Relaxed structures from a DFT study of the reaction Cl* + H* → HCl(g) (recombinative desorption) at the two atoms of one dimer (Si-Cl and Sn-H) on otherwise clean Si(001)-2×1

They can include metastable forms and reference structures, such as a clean host or a free molecule. Learned potentials proposed many of the starting structures, and made any amorphous part.

A slab (ClH33Si111Sn), relaxed in r2SCAN+rVV10 with the first 64 atoms held:
146
Lattice="15.3748 0 0 0 15.3748 0 0 0 22.5" pbc="T T F"
H 1.922 0.789 6
H 5.766 0.789 6
H 9.609 0.789 6
H 13.453 0.789 6
H 1.922 3.055 6
H 5.766 3.055 6
H 9.609 3.055 6
H 13.453 3.055 6
H 1.922 4.633 6
H 5.766 4.633 6
H 9.609 4.633 6
H 13.453 4.633 6
H 1.922 6.899 6
H 5.766 6.899 6
H 9.609 6.899 6
H 13.453 6.899 6
H 1.922 8.476 6
H 5.766 8.476 6
H 9.609 8.476 6
H 13.453 8.476 6
H 1.922 10.742 6
H 5.766 10.742 6
H 9.609 10.742 6
H 13.453 10.742 6
H 1.922 12.32 6
H 5.766 12.32 6
H 9.609 12.32 6
H 13.453 12.32 6
H 1.922 14.586 6
H 5.766 14.586 6
H 9.609 14.586 6
H 13.453 14.586 6
Si 1.922 1.922 6.968
Si 5.766 1.922 6.968
Si 9.609 1.922 6.968
Si 13.453 1.922 6.968
Si 1.922 5.766 6.968
Si 5.766 5.766 6.968
Si 9.609 5.766 6.968
Si 13.453 5.766 6.968
Si 1.922 9.609 6.968
Si 5.766 9.609 6.968
Si 9.609 9.609 6.968
Si 13.453 9.609 6.968
Si 1.922 13.453 6.968
Si 5.766 13.453 6.968
Si 9.609 13.453 6.968
Si 13.453 13.453 6.968
Si 0 1.922 8.327
Si 3.844 1.922 8.327
Si 7.687 1.922 8.327
Si 11.531 1.922 8.327
Si 0 5.766 8.327
Si 3.844 5.766 8.327
Si 7.687 5.766 8.327
Si 11.531 5.766 8.327
Si 0 9.609 8.327
Si 3.844 9.609 8.327
Si 7.687 9.609 8.327
Si 11.531 9.609 8.327
Si 0 13.453 8.327
Si 3.844 13.453 8.327
Si 7.687 13.453 8.327
Si 11.531 13.453 8.327
Si 3.91 0 9.681
Si 7.675 0 9.687
Si 11.599 0 9.681
Si 15.361 0 9.686
Si 3.86 3.841 9.682
Si 7.631 3.844 9.689
Si 11.54 3.843 9.69
Si 15.317 3.839 9.675
Si 3.906 7.687 9.68
Si 7.662 7.687 9.682
Si 11.587 7.687 9.681
Si 15.357 7.687 9.687
Si 3.86 11.533 9.682
Si 7.631 11.53 9.689
Si 11.54 11.531 9.69
Si 15.317 11.535 9.675
Si 1.956 0 10.94
Si 9.648 0 10.94
Si 1.892 3.842 10.938
Si 1.952 7.688 10.941
Si 9.63 7.687 10.936
Si 1.892 11.532 10.938
Si 9.58 3.857 10.97
Si 9.58 11.517 10.97
Si 5.795 0 11.142
Si 13.484 0 11.143
Si 5.734 3.839 11.136
Si 13.432 3.828 11.124
Si 5.786 7.687 11.142
Si 13.473 7.688 11.139
Si 5.734 11.536 11.136
Si 13.432 11.547 11.124
Si 1.921 1.922 12.267
Si 9.61 1.917 12.282
Si 1.924 5.764 12.266
Si 9.582 5.793 12.285
Si 1.924 9.611 12.266
Si 9.582 9.582 12.285
Si 1.921 13.453 12.266
Si 9.609 13.457 12.281
Si 13.48 5.745 12.522
Si 5.759 5.755 12.54
Si 5.759 9.62 12.54
Si 13.48 9.631 12.521
Si 5.762 1.919 12.55
Si 13.453 1.919 12.554
Si 5.762 13.455 12.551
Si 13.453 13.456 12.554
Si 11.453 5.719 13.748
Si 11.453 9.656 13.748
Si 3.735 1.815 13.804
Si 11.432 1.772 13.824
Si 0.107 2.03 13.805
Si 7.785 2.018 13.813
Si 0.112 5.649 13.8
Si 7.781 5.693 13.79
Si 3.738 5.872 13.8
Si 3.738 9.503 13.801
Si 0.111 9.725 13.801
Si 7.78 9.681 13.791
Si 0.107 13.345 13.804
Si 7.785 13.356 13.813
Si 3.734 13.56 13.803
Si 11.431 13.604 13.823
Si 0.99 0 14.537
Si 2.853 3.845 14.539
Si 10.489 3.759 14.516
Si 0.987 7.687 14.523
Si 2.852 11.53 14.538
Si 10.488 11.617 14.515
Si 8.682 0 14.558
Si 8.138 7.687 14.991
Si 8.282 3.856 15.241
Si 8.282 11.519 15.242
Si 3.212 0 15.262
Si 10.91 0 15.308
Si 0.627 3.841 15.269
Si 3.206 7.688 15.257
Sn 10.751 7.688 15.266
Si 0.626 11.533 15.269
Cl 7.141 7.686 16.814
H 11.437 7.689 16.836

A slab (ClH33Si111Sn), relaxed in r2SCAN+rVV10 with the first 64 atoms held:
146
Lattice="15.3748 0 0 0 15.3748 0 0 0 22.5" pbc="T T F"
H 1.922 0.789 6
H 5.766 0.789 6
H 9.609 0.789 6
H 13.453 0.789 6
H 1.922 3.055 6
H 5.766 3.055 6
H 9.609 3.055 6
H 13.453 3.055 6
H 1.922 4.633 6
H 5.766 4.633 6
H 9.609 4.633 6
H 13.453 4.633 6
H 1.922 6.899 6
H 5.766 6.899 6
H 9.609 6.899 6
H 13.453 6.899 6
H 1.922 8.476 6
H 5.766 8.476 6
H 9.609 8.476 6
H 13.453 8.476 6
H 1.922 10.742 6
H 5.766 10.742 6
H 9.609 10.742 6
H 13.453 10.742 6
H 1.922 12.32 6
H 5.766 12.32 6
H 9.609 12.32 6
H 13.453 12.32 6
H 1.922 14.586 6
H 5.766 14.586 6
H 9.609 14.586 6
H 13.453 14.586 6
Si 1.922 1.922 6.968
Si 5.766 1.922 6.968
Si 9.609 1.922 6.968
Si 13.453 1.922 6.968
Si 1.922 5.766 6.968
Si 5.766 5.766 6.968
Si 9.609 5.766 6.968
Si 13.453 5.766 6.968
Si 1.922 9.609 6.968
Si 5.766 9.609 6.968
Si 9.609 9.609 6.968
Si 13.453 9.609 6.968
Si 1.922 13.453 6.968
Si 5.766 13.453 6.968
Si 9.609 13.453 6.968
Si 13.453 13.453 6.968
Si 0 1.922 8.327
Si 3.844 1.922 8.327
Si 7.687 1.922 8.327
Si 11.531 1.922 8.327
Si 0 5.766 8.327
Si 3.844 5.766 8.327
Si 7.687 5.766 8.327
Si 11.531 5.766 8.327
Si 0 9.609 8.327
Si 3.844 9.609 8.327
Si 7.687 9.609 8.327
Si 11.531 9.609 8.327
Si 0 13.453 8.327
Si 3.844 13.453 8.327
Si 7.687 13.453 8.327
Si 11.531 13.453 8.327
Si 3.859 0 9.687
Si 7.618 0 9.679
Si 11.543 0 9.687
Si 15.311 0 9.679
Si 3.902 3.84 9.676
Si 7.673 3.843 9.687
Si 11.585 3.845 9.69
Si 15.359 3.841 9.681
Si 3.863 7.687 9.684
Si 7.639 7.687 9.687
Si 11.561 7.687 9.681
Si 15.31 7.687 9.686
Si 3.902 11.534 9.676
Si 7.673 11.532 9.687
Si 11.585 11.529 9.69
Si 15.359 11.533 9.681
Si 1.888 0 10.941
Si 9.568 0 10.938
Si 1.952 3.843 10.938
Si 1.894 7.688 10.941
Si 9.602 7.687 10.942
Si 1.952 11.532 10.938
Si 9.63 3.858 10.965
Si 9.63 11.517 10.965
Si 5.736 0 11.143
Si 13.427 0 11.136
Si 5.786 3.831 11.126
Si 13.485 3.84 11.134
Si 5.745 7.687 11.135
Si 5.786 11.543 11.127
Si 13.485 11.535 11.134
Si 13.427 7.687 11.154
Si 1.921 1.923 12.266
Si 9.602 1.919 12.273
Si 1.927 5.764 12.266
Si 9.656 5.786 12.288
Si 1.927 9.611 12.266
Si 9.656 9.589 12.288
Si 1.921 13.452 12.267
Si 9.602 13.456 12.273
Si 13.458 1.917 12.544
Si 13.46 5.748 12.549
Si 5.748 5.75 12.523
Si 5.748 9.624 12.524
Si 13.46 9.627 12.549
Si 13.458 13.457 12.543
Si 5.764 1.921 12.553
Si 5.764 13.454 12.552
Si 0.107 1.814 13.804
Si 7.786 1.799 13.817
Si 3.735 2.029 13.803
Si 11.429 1.995 13.793
Si 11.446 5.612 13.803
Si 3.739 5.654 13.803
Si 7.781 5.788 13.751
Si 0.112 5.867 13.797
Si 0.112 9.506 13.798
Si 7.78 9.585 13.751
Si 3.738 9.723 13.803
Si 11.446 9.763 13.802
Si 3.736 13.347 13.804
Si 11.43 13.381 13.794
Si 0.107 13.559 13.804
Si 7.786 13.575 13.817
Si 2.848 0.001 14.536
Si 10.527 0 14.531
Si 0.997 3.841 14.537
Si 8.728 3.797 14.537
Si 2.864 7.688 14.535
Si 0.997 11.531 14.538
Si 8.727 11.576 14.536
Si 8.306 7.687 15.04
Si 10.941 3.797 15.243
Sn 10.931 7.687 15.226
Si 10.941 11.577 15.241
Si 0.625 -0.001 15.262
Si 8.305 -0.001 15.288
Si 3.221 3.841 15.267
Si 0.637 7.686 15.25
Si 3.222 11.535 15.268
Cl 7.242 7.686 16.828
H 11.46 7.688 16.855

A slab (ClH33Si111Sn), relaxed in r2SCAN+rVV10 with the first 64 atoms held:
146
Lattice="15.3748 0 0 0 15.3748 0 0 0 25" pbc="T T F"
H 1.922 0.789 6
H 5.766 0.789 6
H 9.609 0.789 6
H 13.453 0.789 6
H 1.922 3.055 6
H 5.766 3.055 6
H 9.609 3.055 6
H 13.453 3.055 6
H 1.922 4.633 6
H 5.766 4.633 6
H 9.609 4.633 6
H 13.453 4.633 6
H 1.922 6.899 6
H 5.766 6.899 6
H 9.609 6.899 6
H 13.453 6.899 6
H 1.922 8.476 6
H 5.766 8.476 6
H 9.609 8.476 6
H 13.453 8.476 6
H 1.922 10.742 6
H 5.766 10.742 6
H 9.609 10.742 6
H 13.453 10.742 6
H 1.922 12.32 6
H 5.766 12.32 6
H 9.609 12.32 6
H 13.453 12.32 6
H 1.922 14.586 6
H 5.766 14.586 6
H 9.609 14.586 6
H 13.453 14.586 6
Si 1.922 1.922 6.968
Si 5.766 1.922 6.968
Si 9.609 1.922 6.968
Si 13.453 1.922 6.968
Si 1.922 5.766 6.968
Si 5.766 5.766 6.968
Si 9.609 5.766 6.968
Si 13.453 5.766 6.968
Si 1.922 9.609 6.968
Si 5.766 9.609 6.968
Si 9.609 9.609 6.968
Si 13.453 9.609 6.968
Si 1.922 13.453 6.968
Si 5.766 13.453 6.968
Si 9.609 13.453 6.968
Si 13.453 13.453 6.968
Si 0 1.922 8.327
Si 3.844 1.922 8.327
Si 7.687 1.922 8.327
Si 11.531 1.922 8.327
Si 0 5.766 8.327
Si 3.844 5.766 8.327
Si 7.687 5.766 8.327
Si 11.531 5.766 8.327
Si 0 9.609 8.327
Si 3.844 9.609 8.327
Si 7.687 9.609 8.327
Si 11.531 9.609 8.327
Si 0 13.453 8.327
Si 3.844 13.453 8.327
Si 7.687 13.453 8.327
Si 11.531 13.453 8.327
Si 3.91 0 9.681
Si 7.675 0 9.687
Si 11.599 0 9.681
Si 15.361 0 9.686
Si 3.86 3.841 9.681
Si 7.631 3.844 9.689
Si 11.54 3.843 9.69
Si 15.317 3.839 9.675
Si 3.905 7.687 9.681
Si 7.662 7.687 9.682
Si 11.587 7.687 9.682
Si 15.356 7.687 9.687
Si 3.86 11.534 9.682
Si 7.631 11.53 9.689
Si 11.54 11.531 9.69
Si 15.317 11.536 9.675
Si 1.956 0.001 10.94
Si 9.648 0 10.94
Si 1.892 3.842 10.937
Si 1.952 7.687 10.941
Si 9.629 7.687 10.936
Si 1.892 11.532 10.938
Si 9.58 3.857 10.97
Si 9.58 11.516 10.97
Si 5.795 0 11.142
Si 13.484 0 11.143
Si 5.734 3.839 11.135
Si 13.432 3.828 11.124
Si 5.786 7.688 11.142
Si 13.473 7.687 11.139
Si 5.734 11.536 11.136
Si 13.432 11.546 11.124
Si 1.922 1.923 12.267
Si 9.611 1.917 12.282
Si 1.923 5.763 12.266
Si 9.582 5.792 12.285
Si 1.924 9.611 12.267
Si 9.583 9.582 12.286
Si 1.922 13.453 12.266
Si 9.61 13.456 12.28
Si 5.762 1.92 12.549
Si 13.48 5.744 12.523
Si 5.759 5.755 12.54
Si 5.759 9.621 12.54
Si 13.48 9.63 12.522
Si 13.453 1.919 12.555
Si 5.763 13.455 12.55
Si 13.453 13.456 12.554
Si 11.453 5.718 13.748
Si 11.453 9.657 13.748
Si 3.736 1.816 13.804
Si 11.432 1.772 13.825
Si 0.108 2.031 13.805
Si 7.785 2.018 13.812
Si 0.112 5.646 13.802
Si 7.78 5.694 13.79
Si 3.737 5.872 13.8
Si 3.738 9.504 13.801
Si 0.111 9.724 13.801
Si 7.78 9.683 13.792
Si 0.108 13.346 13.803
Si 7.787 13.355 13.813
Si 3.735 13.561 13.804
Si 11.431 13.603 13.823
Si 0.993 0 14.535
Si 2.85 3.845 14.537
Si 10.489 3.758 14.519
Si 0.987 7.685 14.523
Si 2.854 11.531 14.54
Si 10.489 11.617 14.518
Si 8.683 0 14.555
Si 8.138 7.688 14.991
Si 8.279 3.855 15.239
Si 8.282 11.519 15.244
Si 3.213 0.001 15.263
Si 10.911 0 15.309
Si 0.626 3.839 15.274
Si 3.206 7.687 15.256
Sn 10.751 7.688 15.266
Si 0.629 11.534 15.264
Cl 7.142 7.687 16.814
H 11.437 7.689 16.836

A slab (H32Si111Sn), relaxed in r2SCAN+rVV10 with the first 64 atoms held:
144
Lattice="15.3748 0 0 0 15.3748 0 0 0 25" pbc="T T F"
H 1.922 0.789 6
H 5.766 0.789 6
H 9.609 0.789 6
H 13.453 0.789 6
H 1.922 3.055 6
H 5.766 3.055 6
H 9.609 3.055 6
H 13.453 3.055 6
H 1.922 4.633 6
H 5.766 4.633 6
H 9.609 4.633 6
H 13.453 4.633 6
H 1.922 6.899 6
H 5.766 6.899 6
H 9.609 6.899 6
H 13.453 6.899 6
H 1.922 8.476 6
H 5.766 8.476 6
H 9.609 8.476 6
H 13.453 8.476 6
H 1.922 10.742 6
H 5.766 10.742 6
H 9.609 10.742 6
H 13.453 10.742 6
H 1.922 12.32 6
H 5.766 12.32 6
H 9.609 12.32 6
H 13.453 12.32 6
H 1.922 14.586 6
H 5.766 14.586 6
H 9.609 14.586 6
H 13.453 14.586 6
Si 1.922 1.922 6.968
Si 5.766 1.922 6.968
Si 9.609 1.922 6.968
Si 13.453 1.922 6.968
Si 1.922 5.766 6.968
Si 5.766 5.766 6.968
Si 9.609 5.766 6.968
Si 13.453 5.766 6.968
Si 1.922 9.609 6.968
Si 5.766 9.609 6.968
Si 9.609 9.609 6.968
Si 13.453 9.609 6.968
Si 1.922 13.453 6.968
Si 5.766 13.453 6.968
Si 9.609 13.453 6.968
Si 13.453 13.453 6.968
Si 0 1.922 8.327
Si 3.844 1.922 8.327
Si 7.687 1.922 8.327
Si 11.531 1.922 8.327
Si 0 5.766 8.327
Si 3.844 5.766 8.327
Si 7.687 5.766 8.327
Si 11.531 5.766 8.327
Si 0 9.609 8.327
Si 3.844 9.609 8.327
Si 7.687 9.609 8.327
Si 11.531 9.609 8.327
Si 0 13.453 8.327
Si 3.844 13.453 8.327
Si 7.687 13.453 8.327
Si 11.531 13.453 8.327
Si 3.912 0 9.681
Si 7.673 0 9.685
Si 11.6 0 9.68
Si 15.363 0 9.683
Si 3.858 3.842 9.682
Si 7.629 3.846 9.688
Si 11.54 3.847 9.692
Si 15.314 3.84 9.676
Si 3.904 7.687 9.678
Si 7.668 7.687 9.684
Si 11.591 7.687 9.684
Si 15.354 7.687 9.685
Si 3.858 11.533 9.682
Si 7.629 11.529 9.688
Si 11.54 11.528 9.692
Si 15.314 11.535 9.676
Si 1.958 0 10.939
Si 9.646 0 10.936
Si 1.89 3.842 10.938
Si 1.951 7.688 10.936
Si 9.634 7.687 10.942
Si 1.89 11.533 10.938
Si 9.575 3.865 10.971
Si 9.576 11.509 10.971
Si 5.796 0 11.14
Si 13.487 0 11.138
Si 5.733 3.837 11.134
Si 13.431 3.836 11.13
Si 5.787 7.687 11.133
Si 13.478 7.687 11.144
Si 5.733 11.538 11.134
Si 13.431 11.539 11.13
Si 1.922 1.921 12.267
Si 9.617 1.92 12.273
Si 1.918 5.766 12.262
Si 9.618 5.799 12.306
Si 1.918 9.609 12.262
Si 9.618 9.576 12.306
Si 1.922 13.454 12.266
Si 9.617 13.454 12.272
Si 5.765 1.92 12.549
Si 13.456 1.919 12.547
Si 13.461 5.749 12.534
Si 5.75 5.76 12.531
Si 5.75 9.615 12.53
Si 13.461 9.626 12.534
Si 5.765 13.455 12.549
Si 13.456 13.456 12.548
Si 3.739 1.814 13.802
Si 11.436 1.791 13.812
Si 0.108 2.026 13.803
Si 7.793 2.022 13.802
Si 0.106 5.655 13.798
Si 7.757 5.671 13.798
Si 11.46 5.823 13.811
Si 3.732 5.873 13.794
Si 3.733 9.504 13.794
Si 11.46 9.554 13.81
Si 0.106 9.719 13.798
Si 7.757 9.702 13.798
Si 0.108 13.348 13.803
Si 7.793 13.351 13.802
Si 3.738 13.563 13.802
Si 11.435 13.587 13.813
Si 0.994 -0.001 14.541
Si 8.685 -0.001 14.545
Si 2.849 3.843 14.529
Si 10.546 3.814 14.497
Si 0.985 7.687 14.531
Si 2.849 11.533 14.53
Si 10.546 11.563 14.497
Si 8.545 7.686 14.627
Si 8.326 3.848 15.238
Si 8.326 11.525 15.238
Si 3.22 0.001 15.264
Si 10.91 0.001 15.285
Si 0.629 3.843 15.259
Si 3.212 7.688 15.253
Si 0.629 11.531 15.259
Sn 11.01 7.689 15.686

A slab (H32Si111Sn), relaxed in r2SCAN+rVV10 with the first 64 atoms held:
144
Lattice="15.3748 0 0 0 15.3748 0 0 0 25" pbc="T T F"
H 1.922 0.789 6
H 5.766 0.789 6
H 9.609 0.789 6
H 13.453 0.789 6
H 1.922 3.055 6
H 5.766 3.055 6
H 9.609 3.055 6
H 13.453 3.055 6
H 1.922 4.633 6
H 5.766 4.633 6
H 9.609 4.633 6
H 13.453 4.633 6
H 1.922 6.899 6
H 5.766 6.899 6
H 9.609 6.899 6
H 13.453 6.899 6
H 1.922 8.476 6
H 5.766 8.476 6
H 9.609 8.476 6
H 13.453 8.476 6
H 1.922 10.742 6
H 5.766 10.742 6
H 9.609 10.742 6
H 13.453 10.742 6
H 1.922 12.32 6
H 5.766 12.32 6
H 9.609 12.32 6
H 13.453 12.32 6
H 1.922 14.586 6
H 5.766 14.586 6
H 9.609 14.586 6
H 13.453 14.586 6
Si 1.922 1.922 6.968
Si 5.766 1.922 6.968
Si 9.609 1.922 6.968
Si 13.453 1.922 6.968
Si 1.922 5.766 6.968
Si 5.766 5.766 6.968
Si 9.609 5.766 6.968
Si 13.453 5.766 6.968
Si 1.922 9.609 6.968
Si 5.766 9.609 6.968
Si 9.609 9.609 6.968
Si 13.453 9.609 6.968
Si 1.922 13.453 6.968
Si 5.766 13.453 6.968
Si 9.609 13.453 6.968
Si 13.453 13.453 6.968
Si 0 1.922 8.327
Si 3.844 1.922 8.327
Si 7.687 1.922 8.327
Si 11.531 1.922 8.327
Si 0 5.766 8.327
Si 3.844 5.766 8.327
Si 7.687 5.766 8.327
Si 11.531 5.766 8.327
Si 0 9.609 8.327
Si 3.844 9.609 8.327
Si 7.687 9.609 8.327
Si 11.531 9.609 8.327
Si 0 13.453 8.327
Si 3.844 13.453 8.327
Si 7.687 13.453 8.327
Si 11.531 13.453 8.327
Si 3.86 0 9.684
Si 7.618 0 9.677
Si 11.547 0 9.683
Si 15.314 0 9.678
Si 3.907 3.842 9.679
Si 7.67 3.844 9.686
Si 11.589 3.846 9.687
Si 15.363 3.842 9.68
Si 3.863 7.687 9.685
Si 7.631 7.687 9.691
Si 11.545 7.687 9.689
Si 15.308 7.687 9.686
Si 3.906 11.532 9.679
Si 7.67 11.531 9.686
Si 11.589 11.529 9.687
Si 15.363 11.533 9.68
Si 1.891 0 10.94
Si 9.573 0 10.929
Si 1.955 3.843 10.94
Si 1.892 7.687 10.939
Si 1.955 11.532 10.939
Si 9.634 3.852 10.953
Si 9.586 7.687 10.962
Si 9.633 11.524 10.953
Si 5.735 0 11.141
Si 13.429 0 11.133
Si 5.789 3.841 11.136
Si 13.488 3.837 11.131
Si 5.739 7.687 11.145
Si 13.419 7.687 11.149
Si 5.789 11.534 11.136
Si 13.488 11.538 11.132
Si 1.923 1.921 12.266
Si 9.602 1.916 12.26
Si 1.924 5.765 12.266
Si 9.613 5.766 12.301
Si 1.924 9.609 12.265
Si 9.613 9.609 12.3
Si 1.923 13.453 12.267
Si 9.602 13.459 12.261
Si 5.764 1.922 12.548
Si 13.459 1.916 12.542
Si 5.766 5.756 12.545
Si 13.466 5.75 12.542
Si 5.766 9.618 12.545
Si 13.466 9.624 12.543
Si 5.764 13.453 12.547
Si 13.459 13.458 12.542
Si 0.108 1.811 13.803
Si 7.791 1.817 13.798
Si 3.737 2.03 13.802
Si 11.425 1.996 13.782
Si 11.454 5.542 13.789
Si 3.74 5.658 13.801
Si 0.111 5.868 13.801
Si 7.772 5.886 13.831
Si 0.112 9.504 13.8
Si 7.772 9.488 13.83
Si 3.739 9.718 13.801
Si 11.453 9.834 13.787
Si 3.738 13.346 13.802
Si 11.426 13.38 13.783
Si 0.108 13.562 13.803
Si 7.79 13.557 13.799
Si 2.857 0 14.539
Si 10.522 0.001 14.515
Si 0.99 3.839 14.539
Si 8.685 3.848 14.522
Si 2.852 7.688 14.534
Si 0.99 11.533 14.539
Si 8.686 11.526 14.522
Sn 10.536 7.688 14.842
Si 0.632 -0.001 15.263
Si 8.302 0 15.265
Si 3.214 3.844 15.26
Si 10.909 3.774 15.253
Si 0.625 7.687 15.259
Si 3.214 11.531 15.26
Si 10.909 11.601 15.254
Si 7.971 7.687 15.401
